Relaxed structures: Mg(0001) on ZrC(110) (rock salt structure)

The metal film is strained to fit the substrate, and the learned potential PET-MAD placed it. DFT then relaxed the substrate's upper half and the film's two nearest planes, with the rest of the film rigid.

The interface (30 C, 44 Mg and 30 Zr atoms), relaxed in r2SCAN+rVV10:
104
Lattice="6.651 4.703 0 -6.651 9.406 0 0 0 28.1513" pbc="T T F"
Zr -1.66 2.353 5.546
Zr 1.665 2.353 5.546
C -1.664 4.703 5.5
C 1.662 4.703 5.5
C 4.987 4.703 5.5
Zr -4.986 7.056 5.546
Zr -1.66 7.056 5.546
Zr 1.665 7.056 5.546
C -4.989 9.406 5.5
C -1.664 9.406 5.5
C 1.662 9.406 5.5
Zr -1.66 11.759 5.546
C 0.001 2.353 7.003
C 3.327 2.353 7.003
C -3.324 7.056 7.003
C 0.001 7.056 7.003
C 3.327 7.056 7.003
C 0.001 11.759 7.003
Zr 0.001 0.001 7.051
Zr -3.324 4.704 7.051
Zr 0.001 4.704 7.051
Zr 3.327 4.704 7.051
Zr -3.324 9.407 7.051
Zr 0.001 9.407 7.051
Zr -1.663 2.351 8.739
Zr 1.663 2.352 8.739
C -1.663 4.703 8.739
C 1.663 4.703 8.739
C 4.988 4.703 8.739
Zr -4.988 7.054 8.739
Zr -1.663 7.054 8.739
Zr 1.663 7.054 8.739
C -4.988 9.406 8.739
C -1.663 9.406 8.739
C 1.663 9.406 8.739
Zr -1.663 11.757 8.739
Zr 0.004 0.002 10.386
C 0.005 2.356 10.442
C 3.326 2.355 10.444
Zr -3.325 4.701 10.386
Zr 0.005 4.708 10.39
Zr 3.329 4.708 10.394
C -3.324 7.054 10.438
C 0.007 7.056 10.449
Zr -3.324 9.41 10.385
Zr 0.002 9.407 10.387
C 0 11.759 10.441
C 3.323 7.057 10.45
Zr -1.653 2.356 11.934
Zr 1.666 2.356 11.94
Zr -4.984 7.055 11.928
Zr -1.665 7.053 11.927
Zr -1.661 11.76 11.936
Zr 1.663 7.061 11.96
C -1.656 4.702 12.085
C 1.67 4.72 12.1
C 4.992 4.705 12.073
C -4.987 9.413 12.064
C -1.668 9.408 12.068
C 1.661 9.41 12.078
Mg -6.64 9.412 13.532
Mg -3.332 9.395 13.528
Mg -0.025 9.396 13.524
Mg 3.317 9.363 13.543
Mg 0.014 4.731 13.565
Mg 3.342 4.747 13.559
Mg -1.863 6.995 15.025
Mg 1.577 11.727 15.04
Mg -1.535 2.313 15.088
Mg 1.826 2.306 15.098
Mg -1.62 11.774 15.09
Mg 1.402 7.328 15.421
Mg 2.425 4.941 17.077
Mg 5.453 4.689 17.259
Mg -0.615 5.429 17.295
Mg -4.777 9.084 17.282
Mg -1.66 8.659 17.431
Mg -3.614 5.985 17.464
Mg 0.418 2.561 17.644
Mg 3.887 7.701 17.612
Mg 0.039 11.173 17.581
Mg -3.057 11.556 17.654
Mg 0.462 0.832 20.052
Mg 2.276 3.397 20.052
Mg -0.747 3.825 20.052
Mg 4.09 5.963 20.052
Mg 1.067 6.39 20.052
Mg -1.956 6.818 20.052
Mg -4.98 7.245 20.052
Mg 2.881 8.956 20.052
Mg -0.142 9.383 20.052
Mg -3.166 9.811 20.052
Mg -1.352 12.376 20.052
Mg 0.664 2.685 22.615
Mg 5.501 4.823 22.615
Mg 2.478 5.25 22.615
Mg -0.546 5.678 22.615
Mg -3.569 6.105 22.615
Mg 4.292 7.815 22.615
Mg 1.268 8.243 22.615
Mg -1.755 8.67 22.615
Mg -4.778 9.098 22.615
Mg 0.059 11.236 22.615
Mg -2.964 11.663 22.615

The substrate's slab alone (30 C and 30 Zr atoms), relaxed in r2SCAN+rVV10:
60
Lattice="6.651 4.703 0 -6.651 9.406 0 0 0 28.1513" pbc="T T F"
Zr -1.66 2.353 5.546
Zr 1.665 2.353 5.546
C -1.664 4.703 5.5
C 1.662 4.703 5.5
C 4.987 4.703 5.5
Zr -4.986 7.056 5.546
Zr -1.66 7.056 5.546
Zr 1.665 7.056 5.546
C -4.989 9.406 5.5
C -1.664 9.406 5.5
C 1.662 9.406 5.5
Zr -1.66 11.759 5.546
C 0.001 2.353 7.003
C 3.327 2.353 7.003
C -3.324 7.056 7.003
C 0.001 7.056 7.003
C 3.327 7.056 7.003
C 0.001 11.759 7.003
Zr 0.001 0.001 7.051
Zr -3.324 4.704 7.051
Zr 0.001 4.704 7.051
Zr 3.327 4.704 7.051
Zr -3.324 9.407 7.051
Zr 0.001 9.407 7.051
Zr -1.663 2.351 8.739
Zr 1.663 2.352 8.739
C -1.663 4.703 8.739
C 1.663 4.703 8.739
C 4.988 4.703 8.739
Zr -4.988 7.054 8.739
Zr -1.663 7.054 8.739
Zr 1.663 7.054 8.739
C -4.988 9.406 8.739
C -1.663 9.406 8.739
C 1.663 9.406 8.739
Zr -1.663 11.757 8.739
Zr 0 0 10.43
Zr -3.326 4.703 10.428
Zr 0 4.703 10.431
Zr 3.325 4.703 10.428
Zr -3.326 9.406 10.428
Zr 0 9.406 10.431
C 0 2.351 10.469
C 3.326 2.351 10.468
C -3.326 7.055 10.468
C 0 7.055 10.469
C 3.326 7.054 10.468
C 0 11.757 10.469
Zr 1.664 2.35 11.931
Zr -1.664 2.353 11.931
Zr -4.987 7.053 11.931
Zr -1.664 7.056 11.931
Zr 1.664 7.053 11.93
Zr -1.664 11.759 11.931
C -1.661 4.563 11.973
C 4.989 4.563 11.974
C 1.663 4.844 11.973
C -1.661 9.265 11.973
C -4.989 9.547 11.973
C 1.664 9.547 11.972

The substrate's slab alone (30 C and 30 Zr atoms), relaxed in r2SCAN+rVV10:
60
Lattice="6.651 4.703 0 -6.651 9.406 0 0 0 28.1513" pbc="T T F"
Zr -1.66 2.353 5.546
Zr 1.665 2.353 5.546
C -1.664 4.703 5.5
C 1.662 4.703 5.5
C 4.987 4.703 5.5
Zr -4.986 7.056 5.546
Zr -1.66 7.056 5.546
Zr 1.665 7.056 5.546
C -4.989 9.406 5.5
C -1.664 9.406 5.5
C 1.662 9.406 5.5
Zr -1.66 11.759 5.546
C 0.001 2.353 7.003
C 3.327 2.353 7.003
C -3.324 7.056 7.003
C 0.001 7.056 7.003
C 3.327 7.056 7.003
C 0.001 11.759 7.003
Zr 0.001 0.001 7.051
Zr -3.324 4.704 7.051
Zr 0.001 4.704 7.051
Zr 3.327 4.704 7.051
Zr -3.324 9.407 7.051
Zr 0.001 9.407 7.051
Zr -1.663 2.351 8.739
Zr 1.663 2.352 8.739
C -1.663 4.703 8.739
C 1.663 4.703 8.739
C 4.988 4.703 8.739
Zr -4.988 7.054 8.739
Zr -1.663 7.054 8.739
Zr 1.663 7.054 8.739
C -4.988 9.406 8.739
C -1.663 9.406 8.739
C 1.663 9.406 8.739
Zr -1.663 11.757 8.739
Zr 0.001 0.001 10.425
Zr -3.325 4.704 10.425
Zr 0.001 4.704 10.425
Zr 3.326 4.704 10.425
Zr -3.325 9.407 10.425
Zr 0.001 9.407 10.425
C 0.002 2.353 10.473
C 3.327 2.353 10.473
C -3.324 7.056 10.473
C 0.002 7.056 10.473
C 3.327 7.056 10.473
C 0.002 11.759 10.473
Zr -1.66 2.352 11.93
Zr 1.666 2.352 11.93
Zr -4.985 7.055 11.93
Zr -1.66 7.055 11.93
Zr 1.666 7.055 11.93
Zr -1.66 11.758 11.93
C -1.664 4.704 11.975
C 1.662 4.704 11.975
C 4.987 4.704 11.975
C -4.989 9.407 11.975
C -1.664 9.407 11.975
C 1.662 9.407 11.975

The strained film alone (44 Mg atoms), relaxed in r2SCAN+rVV10:
44
Lattice="6.651 4.703 0 -6.651 9.406 0 0 0 28.1513" pbc="T T F"
Mg 2.603 2.74 14.021
Mg -0.42 3.168 14.021
Mg 4.417 5.306 14.021
Mg 1.394 5.733 14.021
Mg -1.629 6.161 14.021
Mg -4.653 6.588 14.021
Mg 3.208 8.298 14.021
Mg 0.185 8.726 14.021
Mg -2.839 9.154 14.021
Mg -5.862 9.581 14.021
Mg -1.025 11.719 14.021
Mg 0.915 1.953 16.656
Mg 5.752 4.091 16.656
Mg 2.729 4.518 16.656
Mg -0.294 4.946 16.656
Mg -3.318 5.373 16.656
Mg 4.543 7.084 16.656
Mg 1.52 7.511 16.656
Mg -1.504 7.939 16.656
Mg -4.527 8.366 16.656
Mg 0.31 10.504 16.656
Mg -2.713 10.931 16.656
Mg 2.587 2.727 19.282
Mg -0.437 3.155 19.282
Mg 4.4 5.293 19.282
Mg 1.377 5.72 19.282
Mg -1.646 6.148 19.282
Mg 3.191 8.285 19.282
Mg 0.168 8.713 19.282
Mg -2.855 9.14 19.282
Mg -5.879 9.568 19.282
Mg 1.982 11.278 19.282
Mg -1.041 11.706 19.282
Mg 0.974 2.015 21.845
Mg 5.811 4.152 21.845
Mg 2.788 4.58 21.845
Mg -0.235 5.008 21.845
Mg -3.258 5.435 21.845
Mg 4.602 7.145 21.845
Mg 1.579 7.573 21.845
Mg -1.444 8 21.845
Mg -4.468 8.428 21.845
Mg 0.369 10.566 21.845
Mg -2.654 10.993 21.845
